Relaxed structures from a DFT study of the ligand transfer O* + BF3 → O-BF2* + F*, which hands F to a top In atom (originally bonded to 5 O) on bare bixbyite In2O3(111)

They can include metastable forms and reference structures, such as a clean host or a free molecule. Learned potentials proposed many of the starting structures, and made any amorphous part.

A slab (BF3In48O72), relaxed in r2SCAN+rVV10 with the first 40 atoms held:
124
Lattice="14.3236 0 0 -7.1618 12.4046 0 0 0 25" pbc="T T F"
O -0.072 6.263 6
O 1.769 9.211 6
O -1.705 9.331 6
O 3.417 6.011 6.369
O -3.668 6.436 6.37
O 0.243 12.359 6.369
O 10.505 0.03 6.508
O 8.788 2.981 6.468
O 1.933 3.287 6.508
O 5.347 3.3 6.468
O 7.343 6.12 6.468
O 9.039 9.083 6.508
In -0.003 8.268 6.784
In 6.966 1.944 6.857
In 9.152 5.06 6.857
In 5.36 5.396 6.857
In -1.804 5.543 6.966
In 3.259 8.071 6.965
In -1.463 11.191 6.966
In 10.611 2.016 7.104
In 3.6 2.203 7.105
In 1.517 5.307 7.093
In 7.267 8.181 7.105
In -3.327 8.433 7.094
In 1.802 11.065 7.093
In 0.326 2.225 7.333
In -5.4 11.005 7.333
In 5.066 11.575 7.333
O 1.904 0.682 7.372
O 12.775 1.308 7.37
O 6.798 10.41 7.373
O 5.116 0.781 7.595
O 11.085 4.04 7.595
O 5.277 7.579 7.595
O -0.346 4.232 7.854
O 3.665 9.989 7.854
O -3.326 10.585 7.854
O 1.596 7.308 8.069
O -1.633 7.364 8.07
O 0.03 10.133 8.069
O 7.215 2.195 8.959
O 5.453 5.053 8.958
O 8.8 5.153 8.952
O 10.521 1.813 9.229
O 3.474 2.378 9.237
O 7.487 8.203 9.233
O 1.936 4.862 9.365
O -3.916 8.298 9.377
O 1.971 11.645 9.367
O 0.308 1.986 9.462
O -5.589 11.135 9.472
O 5.28 11.678 9.469
In 10.529 3.985 9.75
In 2.045 0.825 9.816
In 5.351 1.29 9.766
In 12.582 1.359 9.832
In 5.6 7.125 9.756
In 6.85 10.216 9.83
In 0 4.129 9.97
In 7.16 4.137 9.973
In -3.576 10.331 9.981
In 3.573 10.337 9.978
In 1.739 6.907 10.117
In -2.051 7.425 10.118
In 0.3 10.461 10.122
In 8.72 1.151 10.178
In 3.791 4.281 10.194
In 8.968 6.976 10.19
O -0.305 6.266 10.467
O 1.875 8.993 10.479
O -1.574 9.529 10.474
O -1.934 3.398 10.577
O 5.177 9.031 10.579
O -3.252 12.373 10.601
O 6.829 0.077 10.747
O 10.834 5.872 10.703
O 3.801 6.453 10.715
O 5.51 3.122 10.982
O 8.868 3.224 10.981
O 7.102 6.073 10.989
O 1.601 0.916 11.859
O 12.727 0.958 11.88
O 7.137 10.53 11.877
O 0.346 4.029 12.088
O -3.789 10.108 12.137
O 3.48 10.681 12.103
O 9.106 0.71 12.313
O 9.212 7.5 12.347
O 3.236 4.23 12.36
O -1.918 7.53 12.499
O 0.327 10.279 12.515
In -0.326 6.024 12.608
O 1.534 6.967 12.574
In 2.076 9.101 12.615
In -1.753 9.594 12.616
In 10.725 6.058 12.835
In 3.708 6.252 12.847
In -3.902 12.257 12.825
In 7.177 0.1 12.865
In -1.517 2.958 12.861
In 5.353 9.598 12.853
In 11.076 0.194 12.995
In 1.799 2.732 12.983
In 8.627 9.475 12.992
In 8.987 2.891 13.085
In 5.181 3.203 13.084
In 7.355 6.325 13.091
In 7.149 12.403 13.161
O 7.005 2.159 13.442
O -1.934 4.97 13.44
O 3.806 8.236 13.434
O 3.668 1.821 13.536
O 8.979 4.98 13.474
O 5.536 5.283 13.472
O -1.888 11.671 13.481
O 10.914 2.259 13.595
O 6.915 8.311 13.579
O 0.074 2.002 13.947
O -5.474 11.343 13.936
O 5.394 11.449 13.946
F -1.57 9.838 14.871
B -1.567 11.306 14.863
F -0.204 11.727 15.063
F -2.398 11.783 15.804

A slab (BF3In48O72), relaxed in r2SCAN+rVV10 with the first 40 atoms held:
124
Lattice="14.3236 0 0 -7.1618 12.4046 0 0 0 25" pbc="T T F"
O -0.072 6.263 6
O 1.769 9.211 6
O -1.705 9.331 6
O 3.417 6.011 6.369
O -3.668 6.436 6.37
O 0.243 12.359 6.369
O 10.505 0.03 6.508
O 8.788 2.981 6.468
O 1.933 3.287 6.508
O 5.347 3.3 6.468
O 7.343 6.12 6.468
O 9.039 9.083 6.508
In -0.003 8.268 6.784
In 6.966 1.944 6.857
In 9.152 5.06 6.857
In 5.36 5.396 6.857
In -1.804 5.543 6.966
In 3.259 8.071 6.965
In -1.463 11.191 6.966
In 10.611 2.016 7.104
In 3.6 2.203 7.105
In 1.517 5.307 7.093
In 7.267 8.181 7.105
In -3.327 8.433 7.094
In 1.802 11.065 7.093
In 0.326 2.225 7.333
In -5.4 11.005 7.333
In 5.066 11.575 7.333
O 1.904 0.682 7.372
O 12.775 1.308 7.37
O 6.798 10.41 7.373
O 5.116 0.781 7.595
O 11.085 4.04 7.595
O 5.277 7.579 7.595
O -0.346 4.232 7.854
O 3.665 9.989 7.854
O -3.326 10.585 7.854
O 1.596 7.308 8.069
O -1.633 7.364 8.07
O 0.03 10.133 8.069
O 7.212 2.202 8.96
O 5.444 5.047 8.963
O 8.806 5.153 8.953
O 10.515 1.816 9.229
O 3.478 2.384 9.239
O 7.487 8.208 9.232
O 1.931 4.859 9.382
O -3.916 8.301 9.363
O 1.977 11.642 9.364
O 0.309 1.988 9.475
O -5.597 11.156 9.475
O 5.277 11.676 9.461
In 5.349 1.29 9.758
In 12.576 1.359 9.818
In 10.524 3.991 9.751
In 5.595 7.119 9.76
In 6.848 10.219 9.824
In 2.046 0.841 9.857
In -0.008 4.14 9.974
In 7.158 4.137 9.97
In -3.584 10.339 9.969
In 3.577 10.334 9.973
In 1.736 6.905 10.12
In -2.053 7.447 10.116
In 0.308 10.453 10.116
In 8.717 1.143 10.188
In 3.788 4.27 10.219
In 8.97 6.981 10.18
O -0.317 6.288 10.48
O 1.873 8.989 10.482
O -1.573 9.537 10.478
O -1.939 3.404 10.573
O 5.177 9.024 10.577
O -3.253 12.377 10.595
O 6.827 0.062 10.703
O 10.844 5.888 10.707
O 3.794 6.435 10.733
O 5.514 3.115 11.009
O 8.866 3.219 10.979
O 7.11 6.075 10.973
O 1.702 0.98 11.93
O 12.703 0.952 11.857
O 7.121 10.563 11.867
O 0.326 4.069 12.094
O -3.846 10.074 12.09
O 3.486 10.679 12.088
O 9.045 0.679 12.333
O 9.198 7.5 12.341
O 3.268 4.171 12.41
In -0.346 6.057 12.621
O 1.54 6.954 12.581
O -1.917 7.592 12.576
In 2.087 9.098 12.618
In -1.762 9.667 12.613
O 0.356 10.263 12.575
In 7.057 0.086 12.833
In -1.562 2.968 12.835
In 10.709 6.074 12.839
In -3.854 12.19 12.844
In 3.684 6.249 12.866
In 5.344 9.612 12.855
In 11.051 0.192 12.977
In 8.604 9.491 12.975
In 1.73 2.801 13.053
In 8.966 2.879 13.082
In 5.268 3.305 13.123
In 7.369 6.362 13.075
In 14.303 0.012 13.158
O 7.001 2.147 13.441
O -1.957 4.986 13.429
O 5.548 5.374 13.434
O 3.805 8.242 13.442
O -1.889 11.597 13.412
O 8.965 4.978 13.462
O 10.888 2.253 13.576
O 6.913 8.341 13.576
O 3.743 1.771 13.69
O -0.01 1.998 13.915
O -5.481 11.351 13.931
O 5.378 11.462 13.941
B 3.653 2.159 15.093
F 2.472 3.02 15.186
F 4.763 3.048 15.337
F 3.595 1.152 15.985

A slab (BF3In48O72), relaxed in r2SCAN+rVV10 with the first 40 atoms held:
124
Lattice="14.3236 0 0 -7.1618 12.4046 0 0 0 25" pbc="T T F"
O -0.072 6.263 6
O 1.769 9.211 6
O -1.705 9.331 6
O 3.417 6.011 6.369
O -3.668 6.436 6.37
O 0.243 12.359 6.369
O 10.505 0.03 6.508
O 8.788 2.981 6.468
O 1.933 3.287 6.508
O 5.347 3.3 6.468
O 7.343 6.12 6.468
O 9.039 9.083 6.508
In -0.003 8.268 6.784
In 6.966 1.944 6.857
In 9.152 5.06 6.857
In 5.36 5.396 6.857
In -1.804 5.543 6.966
In 3.259 8.071 6.965
In -1.463 11.191 6.966
In 10.611 2.016 7.104
In 3.6 2.203 7.105
In 1.517 5.307 7.093
In 7.267 8.181 7.105
In -3.327 8.433 7.094
In 1.802 11.065 7.093
In 0.326 2.225 7.333
In -5.4 11.005 7.333
In 5.066 11.575 7.333
O 1.904 0.682 7.372
O 12.775 1.308 7.37
O 6.798 10.41 7.373
O 5.116 0.781 7.595
O 11.085 4.04 7.595
O 5.277 7.579 7.595
O -0.346 4.232 7.854
O 3.665 9.989 7.854
O -3.326 10.585 7.854
O 1.596 7.308 8.069
O -1.633 7.364 8.07
O 0.03 10.133 8.069
O 7.248 2.164 8.95
O 5.473 5.052 8.955
O 8.812 5.158 8.958
O 10.533 1.814 9.224
O 3.488 2.363 9.224
O 7.479 8.202 9.239
O 1.926 4.865 9.328
O -3.907 8.316 9.409
O 1.979 11.649 9.358
O 0.304 1.984 9.459
O -5.577 11.153 9.488
O 5.28 11.675 9.474
In 5.364 1.283 9.754
In 12.586 1.36 9.829
In 10.543 3.993 9.751
In 5.566 7.117 9.791
In 6.856 10.215 9.839
In 2.039 0.859 9.863
In 0.012 4.126 9.979
In 7.182 4.132 9.97
In -3.572 10.349 9.987
In 3.576 10.336 9.985
In 3.805 4.282 10.132
In 1.739 6.903 10.131
In -2.049 7.41 10.114
In 0.31 10.459 10.083
In 8.742 1.153 10.164
In 8.958 6.987 10.205
O -0.327 6.259 10.481
O 1.839 9.024 10.497
O -1.548 9.522 10.487
O -1.934 3.395 10.577
O 5.173 9.038 10.588
O -3.241 12.382 10.629
O 10.831 5.886 10.718
O 6.823 0.022 10.756
O 3.774 6.437 10.757
O 5.599 3.065 10.952
O 8.89 3.218 10.982
O 7.105 6.072 10.993
O 1.611 1.005 11.908
O 12.734 0.954 11.879
O 7.148 10.516 11.885
O 0.331 4.023 12.091
O 3.314 4.054 12.146
O 3.464 10.658 12.123
O -3.722 10.162 12.191
O 9.13 0.691 12.284
O 9.221 7.524 12.354
O 1.48 6.996 12.492
In -0.324 5.991 12.642
O -1.91 7.545 12.598
In 2.092 9.064 12.63
In -1.73 9.591 12.595
O 0.296 10.281 12.739
In 7.211 0.083 12.833
In 10.701 6.061 12.85
In -3.948 12.309 12.813
In -1.505 2.952 12.867
In 5.336 9.542 12.869
In 11.096 0.177 12.994
In 5.175 3.168 13.033
In 3.508 6.062 12.987
In 8.622 9.471 13.007
In 8.994 2.885 13.082
In 7.281 6.298 13.1
In -0.002 0.021 13.157
In 1.83 2.89 13.178
O -1.968 4.961 13.44
O 3.794 8.142 13.416
O 7.017 2.096 13.453
O 8.944 4.978 13.462
O 5.489 5.226 13.469
O 10.913 2.238 13.598
O 6.918 8.293 13.599
O 3.715 1.779 13.656
O -1.855 11.684 13.715
O -5.473 11.339 13.939
O 5.409 11.422 13.932
O 0.066 2.006 13.98
F 2.226 4.839 14.307
B -1.761 11.877 15.054
F -0.58 12.246 15.562
F -2.751 11.644 15.883

A slab (BF3In48O72), relaxed in r2SCAN+rVV10 with the first 40 atoms held:
124
Lattice="14.3236 0 0 -7.1618 12.4046 0 0 0 25" pbc="T T F"
O -0.072 6.263 6
O 1.769 9.211 6
O -1.705 9.331 6
O 3.417 6.011 6.369
O -3.668 6.436 6.37
O 0.243 12.359 6.369
O 10.505 0.03 6.508
O 8.788 2.981 6.468
O 1.933 3.287 6.508
O 5.347 3.3 6.468
O 7.343 6.12 6.468
O 9.039 9.083 6.508
In -0.003 8.268 6.784
In 6.966 1.944 6.857
In 9.152 5.06 6.857
In 5.36 5.396 6.857
In -1.804 5.543 6.966
In 3.259 8.071 6.965
In -1.463 11.191 6.966
In 10.611 2.016 7.104
In 3.6 2.203 7.105
In 1.517 5.307 7.093
In 7.267 8.181 7.105
In -3.327 8.433 7.094
In 1.802 11.065 7.093
In 0.326 2.225 7.333
In -5.4 11.005 7.333
In 5.066 11.575 7.333
O 1.904 0.682 7.372
O 12.775 1.308 7.37
O 6.798 10.41 7.373
O 5.116 0.781 7.595
O 11.085 4.04 7.595
O 5.277 7.579 7.595
O -0.346 4.232 7.854
O 3.665 9.989 7.854
O -3.326 10.585 7.854
O 1.596 7.308 8.069
O -1.633 7.364 8.07
O 0.03 10.133 8.069
O 7.249 2.163 8.951
O 5.475 5.051 8.956
O 8.81 5.155 8.958
O 10.533 1.812 9.224
O 3.49 2.365 9.223
O 7.48 8.202 9.239
O 1.928 4.864 9.326
O -3.906 8.312 9.406
O 1.977 11.647 9.362
O 0.301 1.985 9.456
O -5.577 11.152 9.486
O 5.281 11.674 9.474
In 5.365 1.287 9.752
In 12.586 1.359 9.83
In 10.543 3.991 9.751
In 5.568 7.118 9.792
In 6.859 10.216 9.843
In 2.037 0.859 9.851
In 0.012 4.126 9.977
In 7.182 4.131 9.973
In -3.571 10.344 9.986
In 3.577 10.335 9.985
In 3.807 4.285 10.132
In 1.74 6.902 10.131
In -2.047 7.408 10.118
In 0.309 10.456 10.086
In 8.742 1.152 10.166
In 8.959 6.986 10.205
O -0.323 6.256 10.477
O 1.842 9.024 10.497
O -1.548 9.523 10.494
O -1.934 3.393 10.577
O 5.178 9.04 10.591
O -3.242 12.385 10.62
O 10.828 5.881 10.716
O 6.817 0.022 10.759
O 3.776 6.441 10.755
O 5.604 3.062 10.96
O 8.888 3.214 10.984
O 7.106 6.072 10.994
O 1.596 1.001 11.893
O 12.734 0.952 11.88
O 7.157 10.518 11.892
O 0.33 4.021 12.088
O 3.316 4.061 12.144
O 3.47 10.657 12.123
O -3.732 10.166 12.178
O 9.125 0.688 12.288
O 9.223 7.521 12.356
O 1.481 6.997 12.492
In -0.323 5.989 12.639
O -1.913 7.532 12.569
In 2.094 9.066 12.63
In -1.739 9.576 12.607
O 0.304 10.283 12.744
In 7.195 0.087 12.829
In 10.702 6.055 12.848
In -3.951 12.318 12.778
In -1.505 2.949 12.867
In 5.341 9.541 12.871
In 11.098 0.174 12.993
In 5.175 3.164 13.041
In 3.509 6.063 12.988
In 8.633 9.472 13.012
In 8.995 2.88 13.084
In 7.284 6.298 13.102
In 0.002 0.02 13.159
In 1.828 2.891 13.168
O -1.966 4.957 13.44
O 3.797 8.142 13.416
O 7.018 2.085 13.476
O 8.944 4.972 13.461
O 5.493 5.223 13.471
O 3.701 1.778 13.622
O 10.914 2.233 13.601
O 6.925 8.295 13.602
O -1.826 11.629 13.726
O -5.449 11.346 13.948
O 5.414 11.422 13.934
O 0.069 2.004 13.978
F 2.227 4.836 14.305
B -1.906 11.282 15.029
F -2.262 10.015 15.308
F -1.593 12.068 16.029

A slab (BF3In48O72), relaxed in r2SCAN+rVV10 with the first 40 atoms held:
124
Lattice="14.3236 0 0 -7.1618 12.4046 0 0 0 25" pbc="T T F"
O -0.072 6.263 6
O 1.769 9.211 6
O -1.705 9.331 6
O 3.417 6.011 6.369
O -3.668 6.436 6.37
O 0.243 12.359 6.369
O 10.505 0.03 6.508
O 8.788 2.981 6.468
O 1.933 3.287 6.508
O 5.347 3.3 6.468
O 7.343 6.12 6.468
O 9.039 9.083 6.508
In -0.003 8.268 6.784
In 6.966 1.944 6.857
In 9.152 5.06 6.857
In 5.36 5.396 6.857
In -1.804 5.543 6.966
In 3.259 8.071 6.965
In -1.463 11.191 6.966
In 10.611 2.016 7.104
In 3.6 2.203 7.105
In 1.517 5.307 7.093
In 7.267 8.181 7.105
In -3.327 8.433 7.094
In 1.802 11.065 7.093
In 0.326 2.225 7.333
In -5.4 11.005 7.333
In 5.066 11.575 7.333
O 1.904 0.682 7.372
O 12.775 1.308 7.37
O 6.798 10.41 7.373
O 5.116 0.781 7.595
O 11.085 4.04 7.595
O 5.277 7.579 7.595
O -0.346 4.232 7.854
O 3.665 9.989 7.854
O -3.326 10.585 7.854
O 1.596 7.308 8.069
O -1.633 7.364 8.07
O 0.03 10.133 8.069
O 7.247 2.185 8.941
O 5.457 5.053 8.956
O 8.812 5.159 8.954
O 10.527 1.812 9.231
O 3.493 2.369 9.228
O 7.474 8.204 9.242
O 1.924 4.861 9.351
O -3.924 8.3 9.368
O 1.983 11.642 9.364
O 0.314 1.988 9.484
O -5.597 11.178 9.489
O 5.28 11.68 9.471
In 5.368 1.274 9.739
In 12.584 1.36 9.828
In 10.532 3.993 9.752
In 5.561 7.113 9.795
In 6.851 10.219 9.835
In 2.052 0.87 9.9
In 7.182 4.132 9.946
In -0.013 4.152 9.964
In -3.591 10.336 9.965
In 3.579 10.335 9.976
In 1.741 6.901 10.131
In -2.061 7.445 10.117
In 0.311 10.444 10.109
In 8.729 1.141 10.181
In 3.802 4.269 10.151
In 8.955 6.984 10.192
O -0.336 6.286 10.471
O 1.879 9.004 10.473
O -1.577 9.541 10.483
O -1.942 3.399 10.573
O 5.175 9.03 10.588
O -3.248 12.375 10.601
O 6.837 0.05 10.7
O 10.83 5.891 10.717
O 3.776 6.397 10.792
O 5.6 3.072 10.954
O 8.88 3.214 10.981
O 7.094 6.061 10.985
O 12.753 0.974 11.885
O 7.121 10.57 11.881
O 1.786 1.081 12.006
O 0.292 4.084 12.072
O -3.853 10.071 12.092
O 3.491 10.68 12.105
O 3.362 3.971 12.212
O 9.055 0.688 12.34
O 9.17 7.495 12.353
O 1.49 6.98 12.494
In -0.366 6.063 12.629
O -1.939 7.599 12.588
In 2.095 9.08 12.612
In -1.767 9.673 12.616
O 0.351 10.262 12.599
In 7.075 0.067 12.818
In -1.544 2.984 12.846
In 10.681 6.074 12.846
In -3.866 12.181 12.807
In 5.322 9.584 12.872
In 11.075 0.193 12.981
In 5.29 3.298 13.024
In 3.498 6.095 12.998
In 8.589 9.484 12.979
In 8.967 2.873 13.08
In 1.737 2.981 13.134
In 7.306 6.343 13.085
In 0.009 0.046 13.178
O -1.98 4.991 13.437
O 3.784 8.173 13.422
O -1.908 11.632 13.412
O 6.981 2.126 13.475
O 8.927 4.969 13.464
O 5.485 5.324 13.483
O 10.901 2.252 13.574
O 6.899 8.332 13.593
O 3.848 1.81 13.932
O -5.469 11.357 13.933
O 5.403 11.467 13.944
O 0.054 2.05 13.968
F 2.229 4.819 14.32
B 4.156 1.641 15.238
F 3.72 0.619 15.947
F 4.927 2.54 15.852

A slab (BF3In48O72), relaxed in r2SCAN+rVV10 with the first 40 atoms held:
124
Lattice="14.3236 0 0 -7.1618 12.4046 0 0 0 25" pbc="T T F"
O -0.072 6.263 6
O 1.769 9.211 6
O -1.705 9.331 6
O 3.417 6.011 6.369
O -3.668 6.436 6.37
O 0.243 12.359 6.369
O 10.505 0.03 6.508
O 8.788 2.981 6.468
O 1.933 3.287 6.508
O 5.347 3.3 6.468
O 7.343 6.12 6.468
O 9.039 9.083 6.508
In -0.003 8.268 6.784
In 6.966 1.944 6.857
In 9.152 5.06 6.857
In 5.36 5.396 6.857
In -1.804 5.543 6.966
In 3.259 8.071 6.965
In -1.463 11.191 6.966
In 10.611 2.016 7.104
In 3.6 2.203 7.105
In 1.517 5.307 7.093
In 7.267 8.181 7.105
In -3.327 8.433 7.094
In 1.802 11.065 7.093
In 0.326 2.225 7.333
In -5.4 11.005 7.333
In 5.066 11.575 7.333
O 1.904 0.682 7.372
O 12.775 1.308 7.37
O 6.798 10.41 7.373
O 5.116 0.781 7.595
O 11.085 4.04 7.595
O 5.277 7.579 7.595
O -0.346 4.232 7.854
O 3.665 9.989 7.854
O -3.326 10.585 7.854
O 1.596 7.308 8.069
O -1.633 7.364 8.07
O 0.03 10.133 8.069
O 8.793 5.153 8.948
O 7.213 2.205 8.953
O 5.451 5.053 8.96
O 10.523 1.814 9.227
O 3.478 2.381 9.234
O 7.488 8.201 9.233
O 1.94 4.857 9.363
O -3.911 8.303 9.384
O 1.971 11.643 9.363
O 0.303 1.988 9.456
O -5.584 11.127 9.475
O 5.283 11.678 9.471
In 10.527 3.984 9.746
In 2.038 0.825 9.787
In 5.353 1.291 9.764
In 12.582 1.359 9.833
In 5.6 7.125 9.756
In 6.854 10.214 9.832
In -0.001 4.13 9.968
In 7.159 4.141 9.971
In -3.556 10.326 9.995
In 3.573 10.338 9.976
In 1.74 6.904 10.115
In -2.045 7.43 10.127
In 0.292 10.463 10.127
In 8.72 1.154 10.16
In 3.793 4.279 10.195
In 8.97 6.976 10.187
O -0.295 6.258 10.456
O 1.879 8.99 10.474
O -1.572 9.537 10.525
O -1.935 3.395 10.58
O 5.179 9.031 10.58
O -3.27 12.379 10.577
O 6.839 0.096 10.738
O 10.822 5.863 10.691
O 3.803 6.448 10.722
O 5.513 3.118 10.986
O 8.863 3.223 10.98
O 7.101 6.075 10.99
O 1.569 0.935 11.829
O 12.728 0.958 11.883
O 7.145 10.525 11.881
O 0.345 4.03 12.088
O 3.489 10.676 12.105
O -3.761 10.129 12.176
O 9.141 0.722 12.29
O 9.214 7.503 12.345
O 3.24 4.22 12.368
O -1.937 7.491 12.425
O 0.352 10.327 12.473
In -0.334 6.025 12.603
O 1.529 6.971 12.575
In 2.081 9.099 12.604
In -1.736 9.56 12.707
In 10.728 6.052 12.824
In -3.959 12.267 12.756
In 7.237 0.075 12.853
In -1.518 2.959 12.866
In 3.712 6.242 12.851
In 5.359 9.59 12.852
In 11.087 0.191 12.999
In 1.793 2.736 12.979
In 8.637 9.473 13.001
In 8.996 2.886 13.081
In 5.186 3.177 13.082
In 7.357 6.322 13.09
In 14.301 -0.001 13.161
F -1.897 11.826 13.242
O -1.935 4.962 13.447
O 3.81 8.229 13.432
O 3.659 1.796 13.526
O 7.015 2.111 13.462
O 8.979 4.974 13.467
O 5.544 5.261 13.471
O 10.919 2.252 13.612
O 6.921 8.308 13.587
O -5.479 11.357 13.934
O 0.076 2 13.951
O 5.397 11.44 13.951
O -1.413 9.527 14.757
F 0.016 11.427 15.03
B -0.76 10.365 15.514
F -0.703 10.315 16.838
